Relaxed structures from a DFT study of interstitial O in amorphous In-Ga-Zn oxide (In:Ga:Zn = 5:1:3)

They can include metastable forms and reference structures, such as a clean host or a free molecule. Learned potentials proposed many of the starting structures, and made any amorphous part.

A periodic cell (Ga8In40O97Zn24, charge -2), relaxed in HSE06:
169
Lattice="12.9703 0 0 0 12.9703 0 0 0 12.9703" pbc="T T T"
Zn 12.654 6.525 0.026
In 3.692 5.084 0.133
Ga 4.807 8.39 0.071
O 7.729 0.941 0.246
O 10.781 3.458 0.245
O 3.393 2.906 0.286
O 3.462 9.572 0.404
O 12.742 12.241 0.486
O 8.393 8.367 0.743
O 5.501 12.028 0.729
In 6.174 2.958 0.806
Zn 0.837 0.759 0.869
In 9.179 2.235 0.916
O 9.168 11.259 0.891
O 0.898 7.785 0.962
O 5.609 5.022 1.181
O 0.775 2.629 1.499
In 7.346 6.575 1.478
In 11.002 12.144 1.512
In 7.431 12.235 1.456
O 10.793 8.227 1.618
O 12.318 5.613 1.746
O 5.594 7.829 1.675
Zn 12.092 3.666 1.796
O 9.239 5.582 1.812
In 12.587 9.304 1.864
O 10.453 1.05 1.982
O 2.521 0.428 2.131
O 3.036 5.017 2.204
O 5.101 1.909 2.312
In 2.867 2.74 2.317
O 7.761 2.991 2.323
Zn 2.953 9.409 2.281
In 9.176 9.584 2.285
O 1.283 10.355 2.42
In 4.435 12.582 2.362
In 1.217 6.359 2.617
O 7.352 10.498 2.917
In 10.747 6.729 2.956
O 11.015 10.656 2.98
In 4.731 6.112 3.101
O 2.877 7.617 3.138
Zn 5.822 9.26 3.178
O 7.847 0.216 3.275
O 4.288 10.563 3.262
In 1.391 12.109 3.377
O 11.064 3.385 3.465
O 6.973 5.833 3.531
O 12.596 7.776 3.507
In 8.813 4.418 3.562
O 12.526 12.928 3.585
Zn 11.214 1.49 3.749
In 6.697 1.85 3.826
O 9.15 8.194 3.809
O 0.856 4.847 4.046
O 5.164 0.008 4.267
O 2.812 2.725 4.388
O 5.293 7.843 4.477
Zn 11.987 4.587 4.67
O 10.16 5.688 4.671
In 7.835 11.716 4.685
O 8.252 3.026 4.964
O 3.798 5.511 5.048
In 11.56 11.658 4.976
Ga 2.287 4.394 5.081
O 2.565 12.32 5.066
Zn 6.949 6.976 5.159
In 3.199 7.787 5.188
Ga 12.791 8.402 5.225
O 0.168 10.213 5.215
In 3.828 1.221 5.44
Ga 9.499 8.896 5.433
In 4.584 11.179 5.37
O 10.802 0.756 5.538
O 9.652 10.777 5.51
O 6.545 10.431 5.635
O 5.731 2.261 5.672
O 1.165 7.326 5.767
O 11.096 8.202 6.065
O 3.165 9.773 6.076
Zn 9.32 1.91 6.263
Zn 6.994 3.78 6.3
O 8.129 0.043 6.354
O 8.077 8.124 6.401
O 12.107 5.14 6.487
In 1.557 11.208 6.544
O 6.531 5.613 6.642
O 1.86 4.419 6.896
In 10.515 6.354 6.903
O 12.704 12.127 6.929
O 5.033 12.518 7.01
O 2.901 1.204 7.215
O 3.395 7.215 7.199
Ga 7.08 9.558 7.188
In 6.525 0.98 7.28
Zn 11.824 0.976 7.29
In 4.529 5.559 7.275
Zn 9.288 11.875 7.397
O 7.849 2.557 7.563
In 1.359 6.422 7.688
O 10.625 2.67 7.751
Zn 2.563 2.909 7.953
O 4.425 3.693 8.029
In 12.403 3.755 7.958
O 9.123 5.33 7.967
In 3.405 9.11 8.118
O 5.549 9.402 8.086
O 8.521 10.292 8.124
O 0.421 1.99 8.162
O 1.233 8.514 8.305
O 2.668 11.289 8.37
O 10.604 12.729 8.499
In 7.343 6.153 8.63
In 3.887 0.107 8.701
Zn 12.236 11.557 8.703
O 10.936 7.493 8.871
O 12.826 5.43 9.029
In 9.036 3.415 9.079
O 5.353 6.655 9.099
O 5.803 1.129 9.269
In 9.601 9.014 9.348
O 2.432 5.754 9.495
O 7.759 7.917 9.642
O 7.122 4.273 9.716
O 11.549 10.07 9.702
In 5.222 3.15 9.818
In 12.895 8.498 9.835
Zn 5.684 8.603 9.839
O 3.042 1.815 9.856
O 0.573 12.164 10.14
Ga 10.305 0.499 10.18
In 0.791 1.381 10.162
O 8.821 1.563 10.212
Zn 11.184 6.097 10.199
O 3.673 9.192 10.151
Zn 3.995 6.329 10.423
In 2.418 10.874 10.46
O 11.726 1.507 10.608
O 10.209 4.45 10.6
Ga 1.073 5.291 10.627
O 0.438 3.508 10.896
O 3.949 12.231 10.979
In 7.135 0.834 11.143
O 0.097 6.87 11.104
O 7.174 11.771 11.249
O 4.78 4.649 11.264
O 1.011 9.669 11.345
Zn 11.508 3.199 11.403
O 9.307 9.28 11.393
O 10.417 12.173 11.445
Zn 6.704 4.86 11.557
In 12.313 11.204 11.645
Zn 7.684 8.176 11.74
O 5.561 2.038 11.819
O 5.953 9.141 11.799
In 3.626 1.243 11.851
Zn 5.445 11.138 11.895
Zn 8.876 11.126 11.867
O 1.594 1.169 12.106
O 10.694 6.743 12.17
O 7.657 6.304 12.316
O 3.74 7.076 12.272
O 1.661 5.17 12.465
Zn 2.061 8.431 12.51
O 7.911 3.606 12.623
In 9.466 5.099 12.633
Zn 1.374 3.233 12.664
Ga 10.243 8.442 12.812
O 11.607 9.77 12.932
